Relaxed surfaces of Tc5Si3 (I4/mcm)

Miller indices refer to the conventional cell with roughly a = 9.4 Å, c = 4.8 Å. A slab's termination, or an adsorbate's site, needn't be the most stable one. Unless it was free, the lattice is the bulk crystal's, which may come from another functional.

A (101) slab (18 Si and 30 Tc atoms), relaxed in PBEsol:
48
Lattice="7.0453 0 0 0.8169 6.9978 0 0 0 26.613" pbc="T T F"
Tc 3.496 0.366 7.71
Si 1.097 1.135 7.744
Si 4.927 2.392 7.815
Si 7.565 4.649 7.796
Tc 5.117 4.864 7.923
Tc 2.559 3.131 8.084
Tc 5.937 0.138 8.222
Tc 2.504 5.766 8.697
Tc 6.901 2.691 9.406
Si 4.696 6.322 9.936
Tc 4.406 3.816 9.984
Si 0.422 0.399 10.077
Tc 2.675 1.443 10.093
Tc 6.941 5.262 10.219
Si 1.826 3.758 10.419
Tc 5.168 1.154 10.861
Tc 2.653 5.849 11.438
Si 6.049 3.268 11.854
Tc 0.922 1.791 12.119
Tc 3.513 3.129 12.22
Si 7.448 6.629 12.227
Tc 5.202 5.545 12.42
Si 3.08 0.615 12.657
Tc 0.926 4.286 13.021
Tc 5.303 1.257 13.592
Si 3.148 4.929 13.956
Tc 1.844 6.996 14.193
Tc 2.715 2.415 14.393
Si 6.642 5.912 14.386
Tc 5.306 3.753 14.494
Si 7.225 2.276 14.759
Tc 4.392 6.692 15.175
Tc 1.06 4.39 15.752
Si 4.402 1.785 16.194
Tc 6.332 0.281 16.394
Tc 3.554 4.101 16.52
Si 5.806 5.145 16.536
Tc 1.822 1.728 16.629
Si 2.349 6.219 16.677
Tc 6.372 2.853 17.207
Tc 4.541 6.775 17.916
Tc 7.336 5.405 18.391
Tc 3.669 2.412 18.529
Tc 1.111 0.68 18.69
Si 5.709 0.895 18.817
Si 1.302 3.151 18.798
Si 5.131 4.409 18.869
Tc 2.732 5.178 18.903

A (001) slab (30 Si and 50 Tc atoms), relaxed in PBEsol with the first 20 atoms held:
80
Lattice="9.3681 0 0 0 9.3681 0 0 0 26.4353" pbc="T T F"
Si 0 0 12.018
Tc 4.684 0 12.018
Tc 0 4.684 12.018
Si 4.684 4.684 12.018
Tc 7.28 0.701 13.218
Si 3.09 1.594 13.218
Tc 0.701 2.088 13.218
Tc 5.385 2.596 13.218
Si 7.774 3.09 13.218
Tc 2.596 3.984 13.218
Tc 6.772 5.385 13.218
Si 1.594 6.278 13.218
Tc 3.984 6.772 13.218
Tc 8.668 7.28 13.218
Si 6.278 7.774 13.218
Tc 2.088 8.668 13.218
Si 0 0 14.417
Tc 4.684 0 14.417
Tc 0 4.684 14.417
Si 4.684 4.684 14.417
Tc 4.684 0 7.378
Tc 0 4.684 7.378
Si 3.029 1.655 8.157
Si 7.713 3.029 8.157
Si 1.655 6.339 8.157
Si 6.339 7.713 8.157
Tc 7.192 0.662 8.624
Tc 0.662 2.176 8.624
Tc 5.346 2.508 8.624
Tc 2.508 4.022 8.624
Tc 6.86 5.346 8.624
Tc 4.022 6.86 8.624
Tc 8.706 7.192 8.624
Tc 2.176 8.706 8.624
Si 0 0 9.404
Si 4.684 4.684 9.404
Tc 4.684 0 9.612
Tc 0 4.684 9.612
Tc 2.113 0.71 10.859
Si 6.284 1.6 10.862
Tc 8.658 2.113 10.859
Tc 3.974 2.571 10.859
Si 1.6 3.084 10.862
Tc 6.797 3.974 10.859
Tc 2.571 5.394 10.859
Si 7.768 6.284 10.862
Tc 5.394 6.797 10.859
Tc 0.71 7.255 10.859
Si 3.084 7.768 10.862
Tc 7.255 8.658 10.859
Tc 2.092 0.738 15.57
Tc 8.63 2.092 15.57
Tc 3.946 2.592 15.57
Tc 6.776 3.946 15.57
Tc 2.592 5.422 15.57
Tc 5.422 6.776 15.57
Tc 0.738 7.276 15.57
Tc 7.276 8.63 15.57
Si 6.227 1.543 15.658
Si 1.543 3.141 15.658
Si 7.825 6.227 15.658
Si 3.141 7.825 15.658
Si 0 0 16.781
Si 4.684 4.684 16.781
Tc 4.684 0 17.019
Tc 0 4.684 17.019
Tc 7.33 0.719 17.849
Tc 0.719 2.038 17.849
Tc 5.403 2.646 17.849
Tc 2.646 3.965 17.849
Tc 6.722 5.403 17.849
Tc 3.965 6.722 17.849
Tc 8.649 7.33 17.849
Tc 2.038 8.649 17.849
Si 3.116 1.568 17.928
Si 7.8 3.116 17.928
Si 1.568 6.252 17.928
Si 6.252 7.8 17.928
Si 0 0 19.144
Si 4.684 4.684 19.144

A (110) slab (24 Si and 40 Tc atoms), relaxed in PBEsol:
64
Lattice="4.7981 0 0 0 13.2485 0 0 0 27.6885" pbc="T T F"
Si 1.2 0 7.41
Si 1.2 6.624 7.41
Si 4.667 3.312 8.245
Si 2.531 9.936 8.245
Tc 2.311 2.002 8.386
Tc 2.311 4.622 8.386
Tc 0.088 8.626 8.386
Tc 0.088 11.247 8.386
Tc 4.645 1.03 9.156
Tc 4.645 5.594 9.156
Tc 2.552 7.654 9.156
Tc 2.552 12.218 9.156
Tc 1.171 3.312 10.529
Tc 1.228 9.936 10.529
Si 2.353 1.061 10.558
Si 2.353 5.564 10.558
Si 0.046 7.685 10.558
Si 0.046 12.188 10.558
Tc 3.595 3.312 10.697
Tc 3.602 9.936 10.697
Tc 0.005 0.958 11.814
Tc 0.005 5.667 11.814
Tc 2.394 7.582 11.814
Tc 2.394 12.291 11.814
Si 0.046 3.312 12.82
Si 2.353 9.936 12.82
Tc 2.345 1.942 12.894
Tc 2.345 4.682 12.894
Tc 0.055 8.567 12.894
Tc 0.055 11.306 12.894
Si 3.599 0 13.815
Si 3.599 6.624 13.815
Si 1.2 0 13.873
Si 1.2 6.624 13.873
Tc 4.744 1.942 14.794
Tc 4.744 4.682 14.794
Tc 2.454 8.567 14.794
Tc 2.454 11.306 14.794
Si 2.445 3.312 14.868
Si 4.752 9.936 14.868
Tc 2.404 0.958 15.874
Tc 2.404 5.667 15.874
Tc 4.793 7.582 15.874
Tc 4.793 12.291 15.874
Tc 1.196 3.312 16.992
Tc 1.203 9.936 16.992
Si 4.752 1.061 17.131
Si 4.752 5.564 17.131
Si 2.445 7.685 17.131
Si 2.445 12.188 17.131
Tc 3.57 3.312 17.159
Tc 3.627 9.936 17.159
Tc 2.246 1.03 18.533
Tc 2.246 5.594 18.533
Tc 0.153 7.654 18.533
Tc 0.153 12.218 18.533
Tc 4.71 2.002 19.303
Tc 4.71 4.622 19.303
Tc 2.487 8.626 19.303
Tc 2.487 11.247 19.303
Si 2.268 3.312 19.444
Si 0.132 9.936 19.444
Si 3.599 0 20.278
Si 3.599 6.624 20.278

A (100) slab (18 Si and 30 Tc atoms), relaxed in PBEsol:
48
Lattice="4.7981 0 0 0 9.3681 0 0 0 29.0008" pbc="T T F"
Tc 2.399 0.687 7.685
Tc 0 8.681 7.685
Si 0 1.689 8.167
Si 2.399 7.679 8.167
Tc 2.399 2.557 9.183
Tc 0 6.811 9.183
Si 1.2 4.684 9.6
Si 3.599 4.684 9.6
Tc 1.2 0 9.95
Tc 3.599 0 9.95
Tc 0 2.616 10.463
Tc 2.399 6.752 10.463
Si 2.399 1.607 11.469
Si 0 7.761 11.469
Tc 2.399 4.023 11.831
Tc 0 5.345 11.831
Tc 0 0.761 12.438
Tc 2.399 8.607 12.438
Si 0 3.119 12.901
Si 2.399 6.249 12.901
Tc 2.399 2.111 13.783
Tc 0 7.257 13.783
Si 1.2 0 14.5
Si 3.599 0 14.5
Tc 1.2 4.684 14.5
Tc 3.599 4.684 14.5
Tc 0 2.111 15.218
Tc 2.399 7.257 15.218
Si 2.399 3.119 16.099
Si 0 6.249 16.099
Tc 2.399 0.761 16.563
Tc 0 8.607 16.563
Tc 0 4.023 17.169
Tc 2.399 5.345 17.169
Si 0 1.607 17.531
Si 2.399 7.761 17.531
Tc 2.399 2.616 18.538
Tc 0 6.752 18.538
Tc 1.2 0 19.051
Tc 3.599 0 19.051
Si 1.2 4.684 19.4
Si 3.599 4.684 19.4
Tc 0 2.557 19.818
Tc 2.399 6.811 19.818
Si 2.399 1.689 20.834
Si 0 7.679 20.834
Tc 0 0.687 21.316
Tc 2.399 8.681 21.316

A (211) slab (24 Si and 40 Tc atoms), relaxed in PBEsol:
64
Lattice="7.0453 0 0 -2.4508 9.4696 0 0 0 27.1294" pbc="T T F"
Si 3.028 4.764 7.387
Tc 0.846 3.695 7.709
Si 5.848 2.261 7.886
Si -1.06 7.021 7.968
Tc 3.435 2.01 8.113
Tc 5.234 4.729 8.483
Tc 1.136 6.106 8.644
Tc 0.166 9.12 8.747
Tc 3.504 6.671 9.098
Tc 0.833 1.682 9.191
Tc 5.154 0.244 9.341
Si -2.139 8.682 9.34
Tc 2.769 3.766 9.632
Si 0.142 4.251 9.968
Tc 5.304 2.758 10.341
Si 1.468 7.944 10.435
Si 3.078 1.536 10.513
Tc -0.735 6.749 10.526
Si 4.421 5.255 10.911
Si 6.661 0.776 11.177
Tc 1.908 5.505 11.193
Tc -0.621 9.238 11.545
Tc 3.687 7.837 11.562
Tc 1.021 2.758 11.743
Tc 4.39 0.44 12.196
Tc 3.565 3.455 12.437
Tc -0.718 4.846 12.396
Si 5.813 2.414 12.765
Tc 1.1 7.12 12.812
Si -1.453 7.404 13.033
Si 2.29 1.7 13.539
Tc 3.664 5.996 13.527
Tc 0.113 0.452 13.603
Si 1.487 4.747 13.59
Si 2.779 8.513 14.097
Tc 0.226 8.798 14.317
Si 5.01 4.034 14.365
Tc 4.495 1.601 14.733
Tc 0.212 2.993 14.692
Tc -0.613 6.008 14.933
Tc 2.757 3.689 15.386
Tc 1.948 6.679 15.585
Tc 4.685 8.08 15.567
Tc 1.87 0.943 15.937
Si 4.162 5.672 15.952
Si 6.402 1.192 16.219
Si 0.699 4.912 16.616
Tc 2.062 9.168 16.603
Si -0.141 7.973 16.694
Tc 5.519 3.689 16.789
Si 3.636 2.197 17.162
Tc 1.008 2.682 17.497
Tc -1.377 6.204 17.788
Si 3.465 7.235 17.789
Tc 2.945 4.765 17.938
Tc -2.177 9.247 18.032
Tc 1.161 6.797 18.382
Tc 2.641 0.341 18.485
Tc 5.589 1.719 18.646
Tc 0.343 4.437 19.016
Si 4.974 4.187 19.243
Si 2.387 8.896 19.161
Tc 2.932 2.753 19.42
Si 0.749 1.683 19.742

A (112) slab (30 Si and 50 Tc atoms), relaxed in PBEsol:
80
Lattice="7.0453 0 0 0 13.2485 0 0 0 26.6314" pbc="T T F"
Si 1.221 0.001 7.576
Tc 3.477 12.31 7.651
Si 4.714 1.181 7.861
Tc 6.001 12.385 8.323
Si 6.731 9.922 8.614
Tc 7.007 1.936 8.652
Tc 4.292 10.119 8.718
Tc 4.537 3.42 8.797
Si 2.014 3.364 8.917
Tc 6.877 4.472 8.896
Tc 1.684 11.232 9.188
Tc 1.718 8.665 9.41
Tc 2.68 1.011 9.502
Si 3.982 7.742 9.553
Tc 2.594 5.647 9.66
Si 0.335 6.714 9.668
Si 0.486 13.237 9.949
Si 3.925 12.217 10.069
Tc 5.232 0.98 10.405
Tc 5.123 5.703 10.373
Tc 6.062 8.566 10.762
Tc 6.133 11.269 10.757
Si 6.037 3.308 10.856
Tc 3.559 3.28 10.977
Tc 3.585 9.902 11.001
Tc 0.953 2 11.399
Tc 0.936 4.645 11.454
Si 0.976 9.92 11.494
Tc 1.88 12.254 11.704
Tc 1.882 7.616 11.78
Si 3.121 5.547 12.147
Si 6.645 6.629 12.143
Si 6.652 0.005 12.196
Si 3.118 1.067 12.18
Tc 4.346 7.614 12.668
Tc 4.381 12.276 12.689
Si 5.248 9.927 12.91
Tc 5.301 1.957 13.006
Tc 5.301 4.686 12.958
Tc 2.696 3.315 13.312
Tc 2.716 9.934 13.319
Tc 0.111 11.291 13.626
Si 0.164 3.321 13.721
Tc 0.111 8.563 13.673
Tc 1.03 0.973 13.942
Tc 1.066 5.634 13.964
Si 5.805 13.244 14.435
Si 5.811 6.62 14.488
Si 2.29 7.702 14.485
Si 2.294 12.181 14.452
Tc 3.532 0.995 14.928
Tc 3.53 5.632 14.851
Si 4.435 3.328 15.137
Tc 4.476 8.603 15.178
Tc 4.458 11.249 15.233
Tc 1.827 3.347 15.63
Tc 1.852 9.969 15.654
Si 6.419 9.941 15.776
Tc 6.323 1.979 15.875
Tc 6.395 4.682 15.87
Tc 0.18 12.268 16.226
Tc 0.288 7.546 16.259
Si 1.486 1.032 16.562
Si 4.925 0.012 16.682
Si 5.076 6.534 16.963
Tc 2.817 7.602 16.971
Si 1.43 5.506 17.078
Tc 2.732 12.238 17.129
Tc 3.694 4.583 17.222
Tc 3.727 2.016 17.443
Tc 5.58 8.776 17.735
Si 3.398 9.884 17.714
Tc 0.875 9.829 17.835
Tc 1.12 3.13 17.914
Si 5.726 3.326 18.017
Tc 5.45 11.312 17.979
Tc 6.455 0.863 18.308
Si 0.697 12.068 18.77
Tc 1.935 0.938 18.981
Si 4.191 -0.001 19.055

A (321) slab (30 Si and 50 Tc atoms), relaxed in PBEsol:
80
Lattice="7.0453 0 0 2.9606 13.0799 0 0 0 25.182" pbc="T T F"
Si 3.065 3.931 7.373
Si 5.96 6.138 7.406
Si 1.77 0.035 7.6
Tc 7.273 8.217 7.728
Tc 0.925 2.802 7.841
Tc 5.472 10.61 7.85
Tc 7.328 12.573 7.775
Si 4.923 8.165 8.219
Tc 2.718 9.147 8.169
Si 5.999 1.45 8.284
Tc 8.169 5.388 8.268
Tc 5.286 4.03 8.431
Tc 3.534 1.582 8.456
Tc 2.767 11.919 8.457
Tc 3.556 6.125 8.592
Si 7.776 10.432 8.61
Si 8.558 7.642 9.581
Tc 2.777 3.511 9.821
Si 4.202 10.13 9.751
Tc 0.948 1.311 9.881
Tc 6.3 6.578 9.936
Tc 5.602 12.305 9.86
Si 7.208 3.952 9.963
Tc 6.437 9.211 10.279
Tc 8.116 13.051 10.277
Tc 5.307 2.596 10.674
Si 4.417 5.248 10.69
Tc 3.688 7.891 10.686
Tc 8.927 10.066 10.764
Si 3.32 12.112 10.837
Tc 1.873 5.524 10.899
Si 3.105 1.505 11.117
Si 6.886 11.575 11.791
Si 6.661 0.97 12.041
Tc 1.008 3.019 12.094
Tc 8.159 7.501 12.078
Tc 4.669 10.436 12.15
Tc 6.315 5.192 12.223
Si 5.599 7.818 12.212
Tc 1.826 0.067 12.62
Tc 3.585 3.823 12.562
Tc 3.703 6.534 13.032
Si 2.773 9.152 12.97
Tc 9.102 11.778 12.959
Tc 4.403 0.871 13.088
Si 5.795 2.92 13.141
Tc 7.258 9.469 13.104
Si 1.486 5.395 13.391
Si 2.307 2.385 14.065
Si 5.052 4.858 14.345
Tc 6.499 11.446 14.283
Tc 6.49 6.903 14.418
Tc 7.149 1.294 14.508
Tc 4.684 9.079 14.496
Si 3.955 11.721 14.492
Tc 7.302 3.919 14.905
Tc 1.935 7.759 14.903
Tc 9.117 10.392 15.246
Si 8.209 13.018 15.219
Tc 4.464 2.579 15.301
Tc 2.77 4.665 15.321
Tc 2.634 0.379 15.361
Si 4.17 6.84 15.431
Si 6.859 9.328 15.601
Si 7.641 6.538 16.572
Tc 4.816 10.845 16.59
Tc 1.877 2.308 16.726
Tc 5.605 5.051 16.725
Tc 3.086 12.94 16.751
Si 6.458 2.44 16.898
Tc 7.248 11.582 16.914
Tc 5.654 7.823 17.013
Si 3.449 8.805 16.963
Tc 4.486 1.088 17.341
Tc 2.9 6.36 17.332
Tc 1.044 4.397 17.407
Tc 8.144 8.753 17.454
Si 3.641 3.855 17.582
Si 9.458 10.832 17.776
Si 5.307 13.039 17.809

A (111) slab (36 Si and 60 Tc atoms), relaxed in PBEsol:
96
Lattice="10.5253 0 0 -2.1873 10.2956 0 0 0 26.0975" pbc="T T F"
Si 4.782 5.998 7.46
Si 3.939 9.629 7.917
Si 6.982 2.994 7.978
Si 0.476 7.979 7.962
Tc 9.369 3.615 8.147
Tc 1.736 2.903 8.206
Tc 4.607 3.644 8.158
Tc 0.382 5.493 8.154
Tc 5.995 7.977 8.202
Tc -0.536 10.219 8.208
Si 3.579 1.403 8.378
Tc 2.857 7.539 8.514
Tc 7.935 0.794 8.602
Si -0.205 1.493 8.728
Si 2.687 5.096 8.678
Tc 6.922 5.423 8.742
Tc 8.544 7.578 8.778
Tc 5.673 1.305 9.695
Tc 1.887 9.657 9.71
Si 9.073 5.454 9.853
Tc 7.543 9.741 9.873
Tc 4.581 6.015 9.956
Si 5.842 3.755 10.135
Si -0.486 8.932 10.134
Tc 4.81 8.88 10.114
Tc 0.669 3.683 10.211
Tc 8.236 3.155 10.381
Tc 0.622 6.737 10.36
Tc 1.694 1.183 10.518
Tc 3.364 3.24 10.514
Si 6.685 7.369 10.535
Si 7.757 0.87 11.123
Si 2.762 7.668 11.072
Tc 7.085 5.275 11.697
Tc 8.834 7.411 11.697
Si 3.78 1.205 11.809
Tc 9.907 1.787 11.894
Tc 2.291 5.385 11.873
Tc -0.553 4.715 12.056
Si 4.702 4.682 12.075
Tc 3.624 9.845 12.062
Si -1.632 9.879 12.056
Tc 5.889 2.443 12.225
Tc 0.799 9.183 12.225
Tc 6.522 9.283 12.431
Tc 4.777 7.157 12.486
Si 1.378 3.146 12.568
Si 0.337 6.906 13.045
Si 8.001 3.39 13.052
Si 6.96 7.15 13.53
Tc 3.561 3.138 13.611
Tc 1.816 1.013 13.667
Tc 7.539 1.112 13.873
Tc 2.449 7.853 13.872
Si 9.97 0.416 14.042
Tc 4.715 0.45 14.036
Si 3.636 5.613 14.023
Tc 8.891 5.581 14.042
Tc 6.047 4.91 14.224
Tc -1.569 8.509 14.203
Si 4.558 9.09 14.289
Tc -0.496 2.885 14.4
Tc 1.254 5.02 14.401
Si 5.576 2.627 15.026
Si 0.581 9.426 14.975
Si 1.653 2.927 15.562
Tc 4.974 7.055 15.584
Tc 6.644 9.113 15.579
Tc 7.716 3.559 15.737
Tc 0.102 7.14 15.717
Tc 7.669 6.613 15.887
Tc 3.528 1.416 15.984
Si 8.824 1.364 15.963
Si 2.496 6.54 15.962
Tc 3.757 4.281 16.142
Tc 0.795 0.554 16.225
Si -0.735 4.842 16.244
Tc 6.451 0.639 16.387
Tc 2.665 8.991 16.403
Tc -0.206 2.718 17.319
Tc 1.416 4.873 17.355
Si 5.651 5.2 17.42
Si 8.543 8.803 17.369
Tc 0.403 9.501 17.496
Tc 5.481 2.756 17.584
Si 4.76 8.893 17.72
Tc 8.874 0.076 17.889
Tc 2.343 2.318 17.895
Tc 7.957 4.802 17.944
Tc 3.731 6.651 17.939
Tc 6.602 7.393 17.891
Tc -1.031 6.681 17.951
Si 7.862 2.317 18.135
Si 1.356 7.302 18.119
Si 4.399 0.666 18.18
Si 3.556 4.298 18.637
